Relaxed point defects in TlNa7Cl8 (R-3m)

Each is one defect in a periodic cell, named by the atoms that it adds and removes. Nearby atoms may have rearranged, and its site needn't be the most stable one. Unless it was free, the lattice is the bulk crystal's, which may come from another functional.

Na in place of one Cl atom (Cl55Na50Tl7, charge +3, atomic moments summing to 0.8 μB), relaxed in r2SCAN+rVV10:
112
Lattice="-1.9844 -10.3111 0 -9.9219 -3.437 0 -1.9844 -1.1457 -26.6224" pbc="T T T"
Tl -5.842 -8.201 -26.61
Tl -7.798 -11.628 -26.534
Tl -9.95 -8.092 -26.531
Tl -7.974 -4.635 -26.473
Tl -4.055 -4.528 -26.436
Tl -4.088 -11.465 -26.278
Cl -9.963 -10.473 -24.967
Cl -8.047 -7.125 -24.665
Cl -3.971 -6.702 -24.567
Cl -11.776 -7.001 -24.529
Cl -12.042 -13.848 -24.437
Cl -6.056 -10.394 -24.356
Cl -6.01 -3.442 -24.412
Na -9.981 -12.654 -22.753
Na -11.969 -9.191 -22.742
Na -7.969 -9.204 -22.73
Na -4.038 -9.183 -22.745
Na -9.951 -5.763 -22.709
Na -5.954 -5.723 -22.748
Na -4.061 -2.302 -22.661
Cl -11.948 -11.464 -21.355
Cl -8.039 -11.46 -21.292
Cl -9.965 -8.064 -21.344
Cl -5.999 -8.006 -21.329
Cl -7.972 -4.622 -21.322
Cl -3.988 -4.586 -21.292
Cl -2.027 -1.172 -21.302
Na -11.936 -13.736 -19.604
Na -9.968 -10.297 -19.593
Na -5.992 -10.299 -19.596
Na -7.972 -6.873 -19.6
Na -4.005 -6.86 -19.599
Na -5.994 -3.426 -19.586
Na -2.014 -3.421 -19.589
Cl -9.961 -12.58 -18.112
Cl -11.937 -9.143 -18.111
Cl -7.969 -9.145 -18.112
Cl -3.997 -9.142 -18.129
Cl -9.944 -5.711 -18.117
Cl -5.983 -5.707 -18.111
Cl -4.004 -2.266 -18.111
Na -11.935 -11.423 -16.477
Na -7.964 -11.421 -16.47
Na -9.938 -7.984 -16.469
Na -5.967 -7.98 -16.486
Na -7.96 -4.542 -16.473
Na -3.993 -4.546 -16.466
Na -2.005 -1.108 -16.49
Cl -11.928 -13.701 -14.915
Cl -9.941 -10.269 -14.908
Cl -5.959 -10.257 -14.92
Cl -7.94 -6.826 -14.911
Cl -3.984 -6.831 -14.9
Cl -5.972 -3.392 -14.911
Cl -1.995 -3.386 -14.918
Na -9.944 -12.554 -13.357
Na -7.926 -9.105 -13.37
Na -9.931 -5.674 -13.365
Na -1.992 -5.674 -13.362
Na -3.968 -2.228 -13.385
Na -3.97 -9.112 -13.347
Na -5.959 -5.675 -13.346
Cl -11.909 -11.408 -11.654
Cl -7.927 -11.389 -11.748
Cl -9.912 -7.96 -11.743
Cl -5.914 -7.976 -11.657
Cl -7.945 -4.525 -11.72
Cl -3.948 -4.485 -11.731
Cl -1.964 -1.053 -11.674
Na -9.878 -10.232 -10.259
Na -7.948 -6.829 -10.263
Na -3.926 -6.742 -10.253
Na -5.945 -3.341 -10.28
Na -11.87 -13.712 -10.162
Na -5.961 -10.289 -10.225
Na -1.947 -3.338 -10.247
Cl -5.932 -5.622 -8.651
Cl -9.855 -12.552 -8.525
Cl -7.894 -9.183 -8.502
Cl -9.864 -5.754 -8.477
Cl -1.931 -5.52 -8.549
Cl -3.923 -2.163 -8.46
Cl -3.813 -9.156 -8.056
Na -5.959 -7.837 -7.27
Na -11.635 -11.147 -7.19
Na -4.036 -4.441 -7.166
Na -7.876 -4.576 -7.104
Na -7.928 -11.451 -6.967
Na -9.806 -8.029 -6.986
Na -1.889 -1.346 -6.92
Cl -3.876 -6.408 -5.446
Cl -7.629 -7.157 -5.335
Cl -6.073 -3.482 -5.329
Cl -9.898 -10.309 -5.206
Cl -9.749 -3.831 -5.194
Na -3.677 -8.857 -5.133
Cl -5.675 -10.505 -4.799
Cl -1.867 -3.255 -4.766
Na -9.397 -6.213 -3.817
Na -9.968 -12.663 -3.703
Na -5.882 -5.787 -3.708
Na -4.273 -2.619 -3.709
Na -7.848 -9.33 -3.636
Na -1.986 -5.79 -3.635
Na -1.558 -0.63 -3.137
Cl -2.492 -8.483 -2.548
Cl -7.986 -11.563 -2.044
Cl -8.137 -4.749 -1.951
Cl -3.984 -4.694 -1.988
Cl -9.866 -8.113 -1.889
Cl -6.185 -7.949 -1.815
Tl -10.197 -10.588 -0.071

Tl in place of one Cl atom (Cl55Na49Tl8, charge +2), relaxed in r2SCAN+rVV10:
112
Lattice="-1.9844 -10.3111 0 -9.9219 -3.437 0 -1.9844 -1.1457 -26.6224" pbc="T T T"
Tl -9.878 -8.008 -26.567
Tl -5.982 -7.991 -26.569
Tl -7.946 -4.625 -26.561
Tl -7.869 -11.496 -26.387
Tl -3.963 -4.508 -26.39
Tl -2.051 -1.18 -26.38
Cl -12.02 -13.786 -24.536
Cl -9.831 -10.402 -24.548
Cl -3.93 -6.751 -24.544
Cl -5.944 -10.294 -24.399
Cl -11.885 -6.886 -24.402
Cl -7.932 -6.875 -24.412
Cl -5.964 -3.436 -24.4
Na -9.932 -12.618 -22.776
Na -11.882 -9.168 -22.783
Na -7.933 -9.152 -22.77
Na -3.969 -9.149 -22.786
Na -9.907 -5.735 -22.767
Na -5.959 -5.73 -22.773
Na -3.961 -2.292 -22.72
Cl -11.903 -11.457 -21.331
Cl -7.949 -11.454 -21.294
Cl -9.919 -8.034 -21.293
Cl -5.937 -8.014 -21.295
Cl -7.943 -4.578 -21.292
Cl -3.961 -4.597 -21.291
Cl -1.971 -1.135 -21.292
Na -11.903 -13.746 -19.62
Na -9.921 -10.314 -19.621
Na -5.952 -10.313 -19.627
Na -7.938 -6.874 -19.627
Na -3.967 -6.878 -19.623
Na -5.953 -3.438 -19.619
Na -1.981 -3.437 -19.623
Cl -9.923 -12.601 -18.099
Cl -11.904 -9.169 -18.101
Cl -7.932 -9.165 -18.101
Cl -3.965 -9.165 -18.1
Cl -9.921 -5.729 -18.102
Cl -5.953 -5.728 -18.101
Cl -3.968 -2.293 -18.102
Na -11.906 -11.455 -16.487
Na -7.939 -11.461 -16.488
Na -9.916 -8.017 -16.493
Na -5.947 -8.014 -16.486
Na -7.936 -4.583 -16.49
Na -3.968 -4.583 -16.49
Na -1.985 -1.149 -16.492
Cl -11.907 -13.747 -14.913
Cl -9.921 -10.312 -14.912
Cl -5.953 -10.313 -14.915
Cl -7.934 -6.873 -14.906
Cl -3.968 -6.871 -14.907
Cl -5.953 -3.436 -14.906
Cl -1.983 -3.436 -14.912
Na -11.903 -9.166 -13.352
Na -3.972 -9.169 -13.353
Na -9.924 -12.605 -13.342
Na -7.939 -9.168 -13.349
Na -9.923 -5.724 -13.348
Na -5.95 -5.722 -13.336
Na -3.967 -2.287 -13.344
Cl -11.903 -11.46 -11.722
Cl -7.934 -11.45 -11.717
Cl -9.93 -8.021 -11.722
Cl -5.943 -8.028 -11.718
Cl -7.955 -4.586 -11.714
Cl -3.964 -4.568 -11.716
Cl -1.985 -1.143 -11.709
Na -11.917 -13.752 -10.192
Na -9.919 -10.31 -10.205
Na -5.94 -10.304 -10.196
Na -7.953 -6.902 -10.223
Na -3.94 -6.869 -10.222
Na -5.971 -3.421 -10.225
Na -1.994 -3.425 -10.201
Cl -5.958 -5.73 -8.626
Cl -9.969 -12.613 -8.523
Cl -7.906 -9.199 -8.523
Cl -3.914 -9.175 -8.479
Cl -9.966 -5.768 -8.482
Cl -1.97 -5.679 -8.527
Cl -3.982 -2.23 -8.482
Na -5.877 -7.994 -7.131
Na -7.96 -4.664 -7.13
Na -4.032 -4.522 -7.144
Na -8.014 -11.465 -7.014
Na -11.878 -11.379 -7.016
Na -9.877 -8.082 -7.014
Na -1.98 -1.138 -6.977
Cl -3.921 -6.584 -5.456
Cl -6.221 -3.531 -5.452
Cl -7.725 -7.056 -5.445
Cl -9.925 -10.312 -5.279
Cl -12.069 -13.808 -5.078
Cl -5.816 -10.422 -5.078
Cl -1.951 -3.258 -5.07
Na -4.006 -8.615 -3.966
Na -4.421 -2.598 -3.96
Na -9.437 -5.971 -3.935
Na -9.979 -12.584 -3.689
Na -7.926 -9.224 -3.686
Na -5.952 -5.725 -3.716
Na -1.947 -5.692 -3.685
Tl -1.984 -1.127 -2.806
Cl -5.915 -8.069 -2.155
Cl -7.847 -11.511 -2.142
Cl -2.079 -8.079 -2.149
Cl -9.924 -7.93 -2.135
Cl -8.001 -4.581 -2.148
Cl -3.942 -4.527 -2.149
Tl -9.925 -10.324 -0.057

Tl in place of one Cl atom (Cl55Na49Tl8, charge -2), loosely relaxed in r2SCAN+rVV10:
112
Lattice="-1.9844 -10.3111 0 -9.9219 -3.437 0 -1.9844 -1.1457 -26.6224" pbc="T T T"
Tl -12.704 -13.88 -26.614
Tl -11.522 -11.096 -26.614
Tl -5.635 -8.109 -26.553
Tl -7.599 -4.623 -26.56
Cl -8.12 -6.841 -24.35
Cl -6.151 -10.31 -24.299
Cl -6.15 -3.355 -24.169
Cl -12.145 -6.899 -24.146
Cl -10.119 -10.237 -23.987
Cl -4.179 -6.937 -24.041
Cl -12.029 -13.751 -23.8
Na -8.05 -9.096 -22.85
Na -10.083 -5.821 -22.798
Na -6.172 -5.696 -22.83
Na -4.153 -2.241 -22.795
Na -10.037 -12.536 -22.669
Na -12.138 -9.17 -22.715
Na -4.205 -9.22 -22.728
Cl -6.123 -8.03 -21.06
Cl -12.052 -11.431 -20.968
Cl -8.042 -11.428 -21.036
Cl -10.042 -7.992 -21.047
Cl -8.031 -4.615 -21.021
Cl -4.125 -4.566 -21.047
Cl -2.168 -1.174 -21.03
Na -12.032 -13.77 -19.666
Na -10.035 -10.294 -19.622
Na -6.074 -10.31 -19.592
Na -8.051 -6.882 -19.595
Na -4.118 -6.865 -19.625
Na -6.066 -3.424 -19.614
Na -2.113 -3.449 -19.618
Cl -10.002 -12.602 -17.958
Cl -4.064 -9.171 -17.957
Cl -10.013 -5.728 -17.955
Cl -11.992 -9.156 -17.948
Cl -8.024 -9.167 -17.941
Cl -6.034 -5.736 -17.942
Cl -4.058 -2.295 -17.939
Na -11.98 -11.464 -16.493
Na -8.008 -11.466 -16.459
Na -9.993 -8.014 -16.467
Na -6.015 -8.026 -16.461
Na -8.007 -4.581 -16.485
Na -4.034 -4.584 -16.462
Na -2.053 -1.146 -16.468
Cl -11.941 -13.75 -14.866
Cl -9.963 -10.316 -14.864
Cl -5.991 -10.315 -14.855
Cl -7.971 -6.879 -14.862
Cl -4.001 -6.881 -14.862
Cl -5.99 -3.445 -14.858
Cl -2.018 -3.442 -14.855
Na -9.935 -12.609 -13.343
Na -7.954 -9.172 -13.338
Na -3.979 -9.171 -13.338
Na -9.929 -5.733 -13.342
Na -5.965 -5.734 -13.341
Na -1.998 -5.74 -13.337
Na -3.979 -2.296 -13.338
Cl -11.895 -11.463 -11.785
Cl -7.93 -11.464 -11.787
Cl -9.908 -8.032 -11.79
Cl -5.937 -8.025 -11.792
Cl -7.924 -4.591 -11.795
Cl -3.957 -4.589 -11.785
Cl -1.968 -1.157 -11.788
Na -11.864 -13.758 -10.221
Na -9.894 -10.323 -10.199
Na -5.911 -10.314 -10.23
Na -7.898 -6.889 -10.228
Na -3.924 -6.876 -10.194
Na -1.942 -3.454 -10.213
Na -5.923 -3.435 -10.209
Cl -9.884 -12.621 -8.694
Cl -7.873 -9.186 -8.706
Cl -3.907 -9.18 -8.706
Cl -9.861 -5.747 -8.708
Cl -5.906 -5.735 -8.722
Cl -1.928 -5.728 -8.682
Cl -3.916 -2.293 -8.704
Na -7.856 -11.472 -7.06
Na -5.871 -8.049 -7.102
Na -7.881 -4.613 -7.062
Na -3.903 -4.574 -7.061
Na -1.903 -1.151 -7.108
Na -11.816 -11.48 -7.03
Na -9.832 -8.037 -7.046
Cl -3.905 -6.871 -5.671
Cl -11.878 -13.805 -5.555
Cl -9.806 -10.334 -5.623
Cl -5.812 -10.346 -5.566
Cl -7.794 -6.922 -5.634
Cl -5.913 -3.466 -5.648
Cl -1.882 -3.377 -5.598
Na -3.918 -9.022 -3.995
Na -9.659 -5.785 -4.004
Na -1.846 -5.76 -3.958
Na -3.968 -2.398 -4.033
Na -9.777 -12.629 -3.84
Na -7.811 -9.18 -3.835
Na -5.87 -5.816 -3.809
Cl -1.928 -8.05 -2.691
Cl -3.817 -4.607 -2.699
Cl -7.713 -11.512 -2.571
Cl -9.834 -7.975 -2.649
Cl -7.851 -4.623 -2.498
Cl -5.797 -8.124 -2.405
Tl -0.934 -1.11 -0.229
Tl -6.192 -10.312 -0.036
Tl -8.21 -6.916 -0.012
Tl -2.274 -3.871 -0.03

Tl in place of one Cl atom (Cl55Na49Tl8, charge +1, atomic moments summing to 0.4 μB), relaxed in r2SCAN+rVV10:
112
Lattice="-1.9844 -10.3111 0 -9.9219 -3.437 0 -1.9844 -1.1457 -26.6224" pbc="T T T"
Tl -11.825 -11.404 -26.59
Tl -9.844 -8.135 -26.578
Tl -3.976 -4.538 -26.417
Tl -2.023 -1.204 -26.404
Tl -8.121 -11.386 -26.136
Cl -11.952 -13.715 -24.456
Cl -7.934 -6.866 -24.466
Cl -5.981 -10.288 -24.385
Cl -11.895 -6.902 -24.415
Cl -3.964 -6.855 -24.448
Cl -5.981 -3.429 -24.356
Cl -10.056 -10.25 -24.176
Na -3.972 -9.137 -22.777
Na -9.913 -5.725 -22.811
Na -5.974 -5.749 -22.787
Na -3.975 -2.287 -22.757
Na -9.981 -12.607 -22.722
Na -11.981 -9.137 -22.694
Na -7.969 -9.116 -22.745
Cl -1.985 -1.139 -21.268
Cl -11.95 -11.458 -21.198
Cl -7.95 -11.447 -21.242
Cl -9.943 -7.979 -21.212
Cl -5.963 -8.011 -21.241
Cl -7.955 -4.59 -21.245
Cl -4.012 -4.567 -21.226
Na -11.922 -13.754 -19.603
Na -9.934 -10.3 -19.615
Na -5.96 -10.311 -19.621
Na -7.946 -6.862 -19.601
Na -3.998 -6.869 -19.597
Na -5.975 -3.424 -19.605
Na -1.995 -3.417 -19.602
Cl -9.933 -12.597 -18.071
Cl -11.918 -9.158 -18.07
Cl -7.941 -9.161 -18.072
Cl -3.984 -9.165 -18.063
Cl -9.929 -5.721 -18.06
Cl -5.964 -5.719 -18.064
Cl -3.978 -2.285 -18.071
Na -11.911 -11.454 -16.483
Na -7.944 -11.454 -16.482
Na -9.925 -8.018 -16.483
Na -5.963 -8.011 -16.472
Na -7.939 -4.579 -16.478
Na -3.973 -4.578 -16.48
Na -1.993 -1.143 -16.482
Cl -11.91 -13.745 -14.91
Cl -9.924 -10.311 -14.912
Cl -5.957 -10.311 -14.911
Cl -7.939 -6.871 -14.905
Cl -3.971 -6.871 -14.909
Cl -5.954 -3.433 -14.907
Cl -1.985 -3.434 -14.909
Na -9.923 -12.607 -13.336
Na -11.905 -9.165 -13.339
Na -7.938 -9.169 -13.34
Na -3.976 -9.166 -13.339
Na -9.918 -5.725 -13.336
Na -5.947 -5.722 -13.334
Na -3.966 -2.289 -13.339
Cl -9.919 -8.02 -11.753
Cl -11.904 -11.46 -11.75
Cl -7.931 -11.458 -11.749
Cl -5.947 -8.024 -11.745
Cl -7.935 -4.583 -11.744
Cl -3.961 -4.58 -11.742
Cl -1.98 -1.144 -11.741
Na -11.9 -13.752 -10.19
Na -9.914 -10.315 -10.206
Na -5.943 -10.313 -10.19
Na -7.935 -6.886 -10.209
Na -3.954 -6.882 -10.195
Na -5.948 -3.432 -10.196
Na -1.976 -3.434 -10.192
Cl -9.918 -12.607 -8.586
Cl -7.926 -9.175 -8.582
Cl -3.936 -9.167 -8.555
Cl -9.918 -5.755 -8.576
Cl -5.948 -5.737 -8.62
Cl -1.957 -5.724 -8.589
Cl -3.961 -2.274 -8.567
Na -5.927 -8.011 -7.077
Na -7.948 -4.627 -7.081
Na -3.965 -4.563 -7.121
Na -11.854 -11.437 -7.041
Na -7.955 -11.449 -7.034
Na -9.895 -8.061 -7.019
Na -1.95 -1.159 -7.03
Cl -3.92 -6.719 -5.464
Cl -6.061 -3.526 -5.475
Cl -11.87 -13.785 -5.366
Cl -5.903 -10.33 -5.415
Cl -7.842 -6.945 -5.404
Cl -1.922 -3.432 -5.374
Cl -9.894 -10.345 -5.327
Na -3.846 -8.921 -4.131
Na -4.117 -2.5 -4.146
Na -9.741 -5.821 -3.912
Na -7.895 -9.193 -3.785
Na -5.922 -5.762 -3.76
Na -9.871 -12.65 -3.742
Na -1.926 -5.725 -3.748
Cl -7.639 -11.513 -2.261
Cl -5.731 -8.244 -2.248
Cl -1.962 -8.126 -2.177
Cl -9.903 -7.958 -2.176
Cl -7.947 -4.661 -2.151
Cl -3.919 -4.51 -2.216
Tl -4.504 -11.145 -2.04
Tl -3.915 -6.862 -0.039
Tl -5.977 -3.435 -0.023

Tl in place of one Cl atom (Cl55Na49Tl8, charge -1, atomic moments summing to 0.4 μB), loosely relaxed in r2SCAN+rVV10:
112
Lattice="-1.9844 -10.3111 0 -9.9219 -3.437 0 -1.9844 -1.1457 -26.6224" pbc="T T T"
Tl -8.312 -11.502 -26.6
Tl -11.791 -11.027 -26.592
Tl -5.784 -8.095 -26.59
Tl -10.037 -8.01 -26.614
Tl -7.532 -4.623 -26.596
Cl -6.106 -10.35 -24.428
Cl -8.069 -6.855 -24.423
Cl -12.084 -6.906 -24.297
Cl -6.106 -3.374 -24.226
Cl -10.076 -10.233 -24.126
Cl -4.144 -6.948 -24.129
Cl -11.988 -13.738 -23.899
Na -8.015 -9.13 -22.843
Na -10.041 -5.806 -22.8
Na -6.126 -5.701 -22.816
Na -4.097 -2.268 -22.796
Na -10.006 -12.531 -22.688
Na -12.088 -9.172 -22.723
Na -4.168 -9.218 -22.739
Cl -12.028 -11.435 -21.067
Cl -8.02 -11.423 -21.127
Cl -10.023 -8.007 -21.141
Cl -6.1 -8.026 -21.144
Cl -8.024 -4.608 -21.104
Cl -4.1 -4.566 -21.13
Cl -2.132 -1.178 -21.12
Na -12.01 -13.762 -19.655
Na -10.014 -10.294 -19.62
Na -6.056 -10.307 -19.606
Na -8.044 -6.882 -19.605
Na -4.092 -6.865 -19.623
Na -2.091 -3.45 -19.615
Na -6.048 -3.424 -19.613
Cl -9.998 -12.601 -18.01
Cl -11.985 -9.159 -17.998
Cl -8.019 -9.166 -17.993
Cl -4.053 -9.17 -18.01
Cl -10.007 -5.73 -18.006
Cl -6.03 -5.734 -17.996
Cl -4.05 -2.296 -17.994
Na -11.971 -11.46 -16.495
Na -7.999 -11.464 -16.476
Na -9.99 -8.018 -16.477
Na -6.014 -8.028 -16.477
Na -8.003 -4.584 -16.496
Na -4.03 -4.59 -16.477
Na -2.048 -1.149 -16.488
Cl -11.945 -13.751 -14.892
Cl -9.963 -10.317 -14.89
Cl -5.99 -10.317 -14.886
Cl -7.976 -6.879 -14.891
Cl -4.005 -6.882 -14.888
Cl -5.991 -3.444 -14.886
Cl -2.023 -3.441 -14.885
Na -9.935 -12.608 -13.342
Na -7.959 -9.174 -13.343
Na -3.984 -9.168 -13.343
Na -9.941 -5.734 -13.344
Na -5.972 -5.738 -13.342
Na -2.003 -5.742 -13.341
Na -3.983 -2.293 -13.34
Cl -11.9 -11.466 -11.767
Cl -7.935 -11.466 -11.767
Cl -9.917 -8.031 -11.77
Cl -5.947 -8.032 -11.773
Cl -7.935 -4.591 -11.773
Cl -3.962 -4.589 -11.767
Cl -1.976 -1.154 -11.768
Na -11.875 -13.759 -10.206
Na -9.897 -10.323 -10.191
Na -5.924 -10.322 -10.207
Na -7.912 -6.888 -10.208
Na -3.937 -6.885 -10.194
Na -1.958 -3.45 -10.192
Na -5.935 -3.444 -10.19
Cl -7.885 -9.188 -8.655
Cl -3.911 -9.184 -8.656
Cl -9.878 -5.746 -8.652
Cl -5.915 -5.744 -8.677
Cl -3.927 -2.292 -8.65
Cl -9.894 -12.62 -8.646
Cl -1.937 -5.735 -8.643
Na -5.874 -8.052 -7.081
Na -7.89 -4.617 -7.071
Na -3.919 -4.581 -7.074
Na -1.916 -1.145 -7.074
Na -11.832 -11.471 -7.025
Na -7.875 -11.475 -7.043
Na -9.851 -8.044 -7.048
Cl -7.8 -6.932 -5.561
Cl -3.916 -6.854 -5.588
Cl -5.938 -3.492 -5.575
Cl -11.877 -13.787 -5.475
Cl -9.827 -10.333 -5.541
Cl -5.832 -10.347 -5.478
Cl -1.896 -3.387 -5.517
Na -3.928 -9.02 -3.959
Na -9.664 -5.771 -3.998
Na -4.008 -2.426 -4.005
Na -1.866 -5.734 -3.945
Na -9.825 -12.63 -3.844
Na -7.838 -9.195 -3.816
Na -5.874 -5.815 -3.806
Cl -7.769 -11.53 -2.474
Cl -1.958 -8.007 -2.542
Cl -9.848 -7.941 -2.534
Cl -3.845 -4.627 -2.543
Cl -7.848 -4.643 -2.388
Cl -5.826 -8.131 -2.283
Tl -10.646 -12.82 -0.079
Tl -1.069 -0.92 -0.148
Tl -2.109 -3.869 -0.04

Tl in place of one Na atom (Cl56Na48Tl8, charge +2), relaxed in r2SCAN+rVV10:
112
Lattice="-1.9844 -10.3111 0 -9.9219 -3.437 0 -1.9844 -1.1457 -26.6224" pbc="T T T"
Cl -11.956 -13.78 -24.469
Cl -9.857 -10.335 -24.472
Cl -7.934 -6.874 -24.535
Cl -3.971 -6.811 -24.467
Cl -5.954 -10.417 -24.296
Cl -12.002 -6.809 -24.302
Cl -5.849 -3.381 -24.302
Na -10.026 -12.607 -22.906
Na -11.84 -9.254 -22.909
Na -7.984 -9.078 -22.885
Na -3.916 -9.066 -22.895
Na -5.999 -5.81 -22.886
Na -9.827 -5.726 -22.889
Tl -3.97 -2.285 -22.858
Cl -7.836 -11.518 -21.345
Cl -11.902 -11.449 -21.265
Cl -9.949 -8.014 -21.307
Cl -5.938 -8.04 -21.304
Cl -7.92 -4.559 -21.308
Cl -3.962 -4.463 -21.346
Cl -2.087 -1.204 -21.343
Na -11.821 -13.71 -19.57
Na -9.991 -10.253 -19.568
Na -3.979 -6.963 -19.56
Na -7.937 -6.87 -19.648
Na -5.96 -10.254 -19.548
Na -11.859 -6.893 -19.546
Na -5.994 -3.467 -19.547
Cl -9.892 -12.555 -18.097
Cl -11.959 -9.159 -18.099
Cl -7.961 -9.156 -18.125
Cl -3.944 -9.211 -18.098
Cl -9.906 -5.708 -18.127
Cl -5.943 -5.748 -18.125
Cl -3.969 -2.291 -18.145
Na -11.909 -11.455 -16.399
Na -7.929 -11.443 -16.425
Na -9.924 -8.012 -16.428
Na -5.961 -8.018 -16.428
Na -7.928 -4.584 -16.429
Na -3.979 -4.578 -16.42
Na -1.977 -1.16 -16.428
Cl -11.9 -13.754 -14.912
Cl -9.922 -10.303 -14.911
Cl -5.949 -10.312 -14.921
Cl -7.937 -6.872 -14.916
Cl -3.977 -6.873 -14.91
Cl -5.953 -3.43 -14.916
Cl -1.986 -3.437 -14.916
Na -9.922 -12.603 -13.278
Na -7.937 -9.168 -13.28
Na -3.972 -9.167 -13.279
Na -9.916 -5.728 -13.275
Na -5.951 -5.723 -13.275
Na -1.986 -5.725 -13.272
Na -3.967 -2.288 -13.28
Cl -11.908 -11.457 -11.716
Cl -7.937 -11.456 -11.716
Cl -9.92 -8.018 -11.713
Cl -5.955 -8.02 -11.714
Cl -7.936 -4.58 -11.711
Cl -3.967 -4.579 -11.713
Cl -1.984 -1.145 -11.714
Na -11.905 -13.745 -10.126
Na -9.923 -10.309 -10.129
Na -5.953 -10.313 -10.126
Na -7.941 -6.871 -10.129
Na -3.971 -6.879 -10.127
Na -5.949 -3.431 -10.13
Na -1.981 -3.435 -10.126
Cl -9.919 -12.601 -8.521
Cl -7.936 -9.162 -8.519
Cl -3.967 -9.169 -8.513
Cl -9.921 -5.726 -8.517
Cl -5.953 -5.729 -8.521
Cl -1.986 -5.73 -8.52
Cl -3.968 -2.29 -8.514
Na -11.904 -11.457 -6.99
Na -7.94 -11.453 -6.99
Na -9.922 -8.016 -6.994
Na -5.952 -8.019 -6.984
Na -7.932 -4.58 -6.994
Na -3.971 -4.588 -6.991
Na -1.982 -1.153 -6.98
Cl -11.896 -13.751 -5.321
Cl -9.921 -10.31 -5.336
Cl -5.957 -10.302 -5.318
Cl -7.932 -6.866 -5.314
Cl -3.978 -6.874 -5.315
Cl -5.949 -3.444 -5.314
Cl -1.989 -3.445 -5.319
Na -3.971 -9.159 -3.85
Na -9.915 -12.594 -3.847
Na -7.952 -9.161 -3.846
Na -9.911 -5.729 -3.848
Na -5.955 -5.727 -3.825
Na -1.983 -5.743 -3.848
Na -3.976 -2.297 -3.847
Cl -7.925 -11.438 -2.179
Cl -9.943 -8.017 -2.182
Cl -1.976 -8.037 -2.185
Cl -1.983 -1.148 -2.243
Cl -6.024 -7.99 -2.092
Cl -3.963 -4.66 -2.092
Cl -7.879 -4.536 -2.088
Tl -11.915 -13.727 -0.219
Tl -5.957 -10.323 -0.22
Tl -1.967 -3.44 -0.221
Tl -8.002 -6.871 -0.071
Tl -3.934 -6.934 -0.081
Tl -5.91 -3.379 -0.072
Tl -9.918 -10.31 -0.028

Tl in place of one Na atom (Cl56Na48Tl8, charge +1, atomic moments summing to 0.8 μB), relaxed in r2SCAN+rVV10:
112
Lattice="-1.9844 -10.3111 0 -9.9219 -3.437 0 -1.9844 -1.1457 -26.6224" pbc="T T T"
Cl -11.948 -13.764 -24.469
Cl -9.88 -10.342 -24.471
Cl -7.934 -6.871 -24.501
Cl -3.955 -6.826 -24.467
Cl -5.954 -10.239 -24.44
Cl -11.848 -6.901 -24.448
Cl -6.006 -3.468 -24.443
Na -9.999 -12.612 -22.881
Na -11.853 -9.22 -22.882
Na -7.982 -9.108 -22.876
Na -3.937 -9.099 -22.881
Na -5.972 -5.788 -22.877
Na -9.855 -5.723 -22.878
Tl -3.968 -2.287 -22.92
Cl -11.903 -11.453 -21.257
Cl -7.965 -11.444 -21.261
Cl -9.937 -8.004 -21.279
Cl -5.952 -8.04 -21.278
Cl -7.917 -4.573 -21.283
Cl -3.963 -4.61 -21.262
Cl -1.956 -1.128 -21.261
Na -11.854 -13.73 -19.607
Na -9.96 -10.277 -19.603
Na -5.951 -10.279 -19.599
Na -11.877 -6.887 -19.599
Na -7.935 -6.87 -19.646
Na -3.975 -6.921 -19.607
Na -5.98 -3.46 -19.6
Cl -9.909 -12.583 -18.07
Cl -11.925 -9.163 -18.068
Cl -7.947 -9.158 -18.083
Cl -3.956 -9.183 -18.07
Cl -9.912 -5.719 -18.082
Cl -5.951 -5.738 -18.081
Cl -3.968 -2.291 -18.107
Na -11.91 -11.457 -16.44
Na -7.932 -11.454 -16.45
Na -9.917 -8.009 -16.443
Na -5.957 -8.022 -16.447
Na -7.933 -4.578 -16.445
Na -3.969 -4.579 -16.444
Na -1.98 -1.15 -16.445
Cl -11.904 -13.749 -14.89
Cl -9.921 -10.308 -14.894
Cl -5.952 -10.313 -14.897
Cl -7.934 -6.871 -14.89
Cl -3.974 -6.874 -14.892
Cl -5.95 -3.432 -14.894
Cl -1.984 -3.435 -14.891
Na -9.922 -12.602 -13.286
Na -7.939 -9.169 -13.287
Na -3.974 -9.164 -13.286
Na -9.915 -5.726 -13.284
Na -5.95 -5.721 -13.282
Na -1.985 -5.731 -13.288
Na -3.967 -2.287 -13.285
Cl -11.908 -11.457 -11.714
Cl -7.937 -11.455 -11.714
Cl -9.921 -8.019 -11.712
Cl -5.955 -8.019 -11.712
Cl -7.935 -4.578 -11.71
Cl -3.966 -4.58 -11.711
Cl -1.983 -1.144 -11.712
Na -11.905 -13.745 -10.129
Na -9.925 -10.31 -10.131
Na -5.953 -10.313 -10.129
Na -7.939 -6.87 -10.129
Na -3.972 -6.879 -10.13
Na -5.949 -3.43 -10.13
Na -1.98 -3.435 -10.128
Cl -9.92 -12.598 -8.535
Cl -7.938 -9.165 -8.535
Cl -3.967 -9.165 -8.533
Cl -9.921 -5.727 -8.532
Cl -5.953 -5.728 -8.536
Cl -1.987 -5.729 -8.535
Cl -3.967 -2.289 -8.53
Na -11.908 -11.454 -6.971
Na -7.936 -11.455 -6.969
Na -9.923 -8.024 -6.973
Na -5.955 -8.022 -6.974
Na -7.935 -4.577 -6.977
Na -3.975 -4.584 -6.972
Na -1.98 -1.14 -6.967
Cl -9.922 -10.31 -5.351
Cl -1.987 -3.443 -5.353
Cl -11.899 -13.746 -5.349
Cl -5.956 -10.305 -5.349
Cl -7.935 -6.873 -5.349
Cl -3.974 -6.87 -5.345
Cl -5.956 -3.44 -5.344
Na -9.916 -12.595 -3.808
Na -7.943 -9.163 -3.81
Na -3.97 -9.157 -3.819
Na -9.918 -5.735 -3.824
Na -5.961 -5.728 -3.81
Na -1.984 -5.735 -3.809
Na -3.973 -2.296 -3.824
Cl -7.929 -11.446 -2.184
Cl -9.933 -8.018 -2.185
Cl -5.959 -8.015 -2.168
Cl -1.98 -8.028 -2.188
Cl -7.934 -4.579 -2.167
Cl -3.973 -4.59 -2.172
Cl -1.984 -1.147 -2.234
Tl -11.91 -13.737 -0.147
Tl -5.95 -10.317 -0.142
Tl -3.943 -6.854 -0.05
Tl -1.977 -3.438 -0.146
Tl -9.92 -10.31 0.001
Tl -7.93 -6.899 -0.047
Tl -5.972 -3.423 -0.049
